Relaxed surfaces of Zn4MnTe4Se (I-4)

Miller indices refer to the conventional cell with roughly a = 9.7 Å, c = 6.1 Å. A slab's termination, or an adsorbate's site, needn't be the most stable one. Unless it was free, the lattice is the bulk crystal's, which may come from another functional.

A (132) slab (10 Mn, 10 Se, 40 Te and 40 Zn atoms), relaxed in r2SCAN+rVV10 with the first 20 atoms held:
100
Lattice="14.7737 0 0 4.9381 17.4158 0 0 0 23.0554" pbc="T T F"
Zn 4.864 7.003 11.407
Zn 12.25 7.003 11.407
Te 2.411 0.879 11.458
Te 9.797 0.879 11.458
Te 7.394 7.739 11.528
Te 14.781 7.739 11.528
Mn 7.387 10.438 11.531
Mn 14.774 10.438 11.531
Te 9.931 11.34 11.54
Te 17.318 11.34 11.54
Zn 9.985 13.979 11.525
Zn 17.371 13.979 11.525
Se 4.928 14.792 11.531
Se 12.315 14.792 11.531
Zn 4.93 17.26 11.542
Zn 12.317 17.26 11.542
Zn 2.382 3.511 11.648
Zn 9.769 3.511 11.648
Te 4.874 4.378 11.596
Te 12.261 4.378 11.596
Te 4.893 4.351 6.967
Te 12.279 4.351 6.967
Te 9.988 11.075 7.016
Te 17.375 11.075 7.016
Te 7.409 7.722 7.122
Te 14.796 7.722 7.122
Te 5.188 14.785 7.067
Te 12.575 14.785 7.067
Se 2.566 0.841 7.205
Se 9.953 0.841 7.205
Mn 10.252 13.639 7.715
Mn 17.639 13.639 7.715
Zn 2.801 3.134 7.827
Zn 10.187 3.134 7.827
Zn 7.711 10.183 7.77
Zn 15.098 10.183 7.77
Zn 5.427 17.241 7.782
Zn 12.814 17.241 7.782
Zn 5.145 6.746 7.896
Zn 12.532 6.746 7.896
Zn 3.636 0.035 9.233
Zn 11.023 0.035 9.233
Mn 6.046 3.54 9.275
Mn 13.433 3.54 9.275
Zn 8.686 7.016 9.305
Zn 16.073 7.016 9.305
Zn 3.641 10.335 9.31
Zn 11.028 10.335 9.31
Te 6.143 0.831 9.395
Te 13.53 0.831 9.395
Te 8.62 4.381 9.447
Te 16.007 4.381 9.447
Se 3.649 7.844 9.432
Se 11.035 7.844 9.432
Te 6.081 11.36 9.372
Te 13.467 11.36 9.372
Zn 6.056 14.024 9.428
Zn 13.443 14.024 9.428
Te 8.589 14.823 9.444
Te 15.976 14.823 9.444
Te 6.15 0.902 13.612
Te 13.537 0.902 13.612
Te 3.636 7.848 13.583
Te 11.023 7.848 13.583
Zn 6.056 13.978 13.623
Zn 13.443 13.978 13.623
Te 8.587 14.781 13.626
Te 15.974 14.781 13.626
Se 8.585 4.358 13.653
Se 15.972 4.358 13.653
Te 6.114 11.332 13.73
Te 13.501 11.332 13.73
Mn 3.572 0.074 13.804
Mn 10.959 0.074 13.804
Zn 6.229 3.554 13.76
Zn 13.616 3.554 13.76
Zn 8.577 6.852 13.756
Zn 15.964 6.852 13.756
Zn 3.62 10.47 13.81
Zn 11.007 10.47 13.81
Zn 2.707 3.27 15.194
Zn 10.094 3.27 15.194
Zn 10.168 13.549 15.239
Zn 17.554 13.549 15.239
Mn 5.335 6.716 15.302
Mn 12.721 6.716 15.302
Zn 7.878 10.23 15.262
Zn 15.264 10.23 15.262
Zn 5.23 17.152 15.309
Zn 12.617 17.152 15.309
Se 9.947 11.255 15.849
Se 17.334 11.255 15.849
Te 4.996 14.671 15.928
Te 12.383 14.671 15.928
Te 4.997 4.172 15.995
Te 12.384 4.172 15.995
Te 7.663 7.777 16.038
Te 15.05 7.777 16.038
Te 2.435 0.884 16.123
Te 9.822 0.884 16.123

A (210) slab (6 Mn, 6 Se, 24 Te and 24 Zn atoms), relaxed in r2SCAN+rVV10:
60
Lattice="6.0396 0 0 0 21.3182 0 0 0 25.1636" pbc="T T F"
Te 4.476 12.676 6.896
Te 4.603 0.181 6.991
Te 4.652 16.939 6.993
Te 4.531 4.301 7.088
Se 4.564 8.52 7.27
Zn 3.359 14.84 7.733
Mn 3.437 19.202 7.697
Zn 3.263 2.202 7.881
Zn 3.445 6.502 7.87
Zn 3.424 10.532 7.856
Zn 5.985 0.131 9.218
Zn 6.007 4.151 9.249
Mn 5.885 12.775 9.202
Zn 5.863 8.524 9.316
Zn 5.846 17.052 9.321
Se 1.411 2.141 9.423
Te 1.375 6.385 9.401
Te 1.438 14.962 9.45
Te 1.358 19.201 9.381
Te 1.434 10.6 9.495
Te 4.401 0.005 11.356
Se 4.448 17.045 11.408
Zn 2.829 2.136 11.465
Te 4.492 4.187 11.456
Te 4.427 12.783 11.519
Zn 3.011 19.07 11.453
Mn 2.935 6.388 11.613
Te 4.485 8.602 11.591
Zn 3.022 15.021 11.579
Zn 2.844 10.669 11.741
Zn 5.863 17.044 13.423
Mn 5.954 0.008 13.551
Zn 0.002 12.693 13.586
Te 1.407 14.931 13.645
Te 1.464 19.111 13.573
Te 1.472 2.209 13.707
Zn 5.848 4.26 13.699
Zn 6.031 8.643 13.711
Te 1.381 6.391 13.808
Se 1.429 10.669 13.756
Se 4.431 4.255 15.74
Te 4.458 12.752 15.714
Te 4.453 17.114 15.669
Te 4.394 0.011 15.763
Te 4.377 8.513 15.783
Zn 2.826 10.662 15.843
Zn 2.842 19.19 15.849
Zn 2.987 2.245 15.914
Zn 2.965 6.265 15.946
Mn 2.864 14.939 15.963
Zn 0.243 4.194 17.283
Zn 0.403 17.182 17.309
Zn 0.424 21.212 17.295
Zn 0.338 12.873 17.432
Mn 0.417 8.512 17.467
Se 1.544 19.193 17.894
Te 1.511 2.095 18.075
Te 1.583 6.215 18.173
Te 1.632 10.775 18.171
Te 1.456 15.038 18.268

A (100) slab (4 Mn, 4 Se, 16 Te and 16 Zn atoms), relaxed in r2SCAN+rVV10:
40
Lattice="6.0396 0 0 0 9.5338 0 0 0 34.507" pbc="T T F"
Te 4.685 8.258 8.011
Zn 3.047 0.474 8.575
Te 1.397 2.231 9.006
Zn 3.521 6.712 9.752
Mn 0.033 0.074 9.998
Se 4.6 4.648 10.079
Zn 3.019 3.04 11.003
Te 1.478 7.561 11.095
Zn 5.861 5.576 11.922
Te 4.442 0.981 11.998
Te 1.44 3.787 12.957
Zn 2.903 8.643 13.062
Zn 0.034 1.791 13.926
Te 4.543 6.755 13.889
Se 1.472 0.009 14.862
Mn 3.001 4.789 14.904
Te 4.537 2.78 15.838
Zn 0.062 7.734 15.775
Zn 2.883 0.919 16.68
Te 1.42 5.75 16.86
Te 4.44 8.551 17.648
Zn 5.902 3.848 17.828
Te 1.517 1.987 18.67
Zn 3.081 6.567 18.733
Se 4.492 4.758 19.646
Mn 6.021 9.512 19.604
Zn 3.053 2.976 20.582
Te 1.523 7.545 20.619
Zn 5.922 5.657 21.446
Te 4.46 0.98 21.551
Te 1.423 3.786 22.51
Zn 2.841 8.725 22.587
Te 4.498 6.74 23.413
Zn 6.039 1.727 23.505
Se 1.58 0.119 24.429
Mn 3.053 4.693 24.51
Zn 0.502 7.589 24.756
Te 4.416 2.536 25.502
Zn 0.026 4.293 25.933
Te 1.664 6.042 26.497
